Relaxed surfaces of CoSb2 (P21/c)

Miller indices refer to the conventional cell with roughly a = 6.8 Å, b = 5.6 Å, c = 7.2 Å, beta = 118.0°. A slab's termination, or an adsorbate's site, needn't be the most stable one. Unless it was free, the lattice is the bulk crystal's, which may come from another functional.

A (21-1) slab (16 Co and 32 Sb atoms), relaxed in r2SCAN with the first 24 atoms held:
48
Lattice="9.1202 0 0 -0.1947 9.1199 0 0 0 24.2063" pbc="T T F"
Sb 6.26 1.586 10.041
Sb 7.381 7.384 10.048
Sb 2.909 2.932 10.088
Sb 1.501 6.146 10.096
Co 3.901 0.675 10.542
Co 3.792 5.246 10.552
Co 8.524 0.555 10.754
Co 8.416 5.126 10.764
Sb 0.287 2.869 11.217
Sb 1.501 8.775 11.21
Sb 6.056 4.216 11.265
Sb 4.741 7.537 11.257
Sb 4.185 1.582 12.949
Sb 2.869 4.904 12.941
Sb 7.425 0.345 12.997
Sb 8.638 6.251 12.989
Co 0.51 3.994 13.443
Co 0.401 8.565 13.452
Co 5.133 3.873 13.655
Co 5.025 8.445 13.664
Sb 7.425 2.974 14.11
Sb 6.016 6.188 14.118
Sb 1.544 1.736 14.158
Sb 2.665 7.534 14.166
Sb 5.072 2.606 7.243
Sb 6.32 8.537 7.212
Sb 1.856 3.963 7.31
Sb 0.449 7.18 7.281
Co 7.299 1.709 7.88
Co 7.276 6.346 7.888
Co 2.837 1.764 7.979
Co 2.653 6.242 7.985
Sb 0.488 0.79 8.233
Sb 8.23 4.047 8.229
Sb 4.97 5.356 8.2
Sb 3.59 8.593 8.21
Sb 5.335 0.527 15.997
Sb 3.955 3.764 16.007
Sb 0.696 5.072 15.977
Sb 8.437 8.33 15.973
Co 6.272 2.878 16.222
Co 6.089 7.356 16.227
Co 1.65 2.774 16.319
Co 1.626 7.411 16.326
Sb 8.477 1.94 16.925
Sb 7.07 5.157 16.896
Sb 2.606 0.583 16.994
Sb 3.854 6.514 16.963

A (001) slab (8 Co and 16 Sb atoms), relaxed in r2SCAN:
24
Lattice="5.5612 0 0 0 6.7994 0 0 0 25.7296" pbc="T T F"
Sb 1.087 1.697 7.052
Sb 1.422 5.081 7.306
Co 2.724 0.241 8.222
Co 2.696 3.136 8.277
Sb 4.378 5.094 8.83
Sb 4.55 1.688 9.014
Sb 1.656 0.004 10.362
Sb 1.558 3.391 10.437
Co 5.523 5.219 11.244
Co 5.552 1.579 11.323
Sb 3.942 3.404 12.131
Sb 3.842 6.792 12.211
Sb 1.062 5.105 13.518
Sb 1.162 1.694 13.598
Co 2.771 3.52 14.407
Co 2.742 6.679 14.486
Sb 4.338 1.707 15.292
Sb 4.436 5.094 15.367
Sb 1.769 3.411 16.716
Sb 1.597 0.005 16.9
Co 5.477 1.963 17.452
Co 5.504 4.857 17.508
Sb 4.203 0.018 18.424
Sb 3.868 3.401 18.678
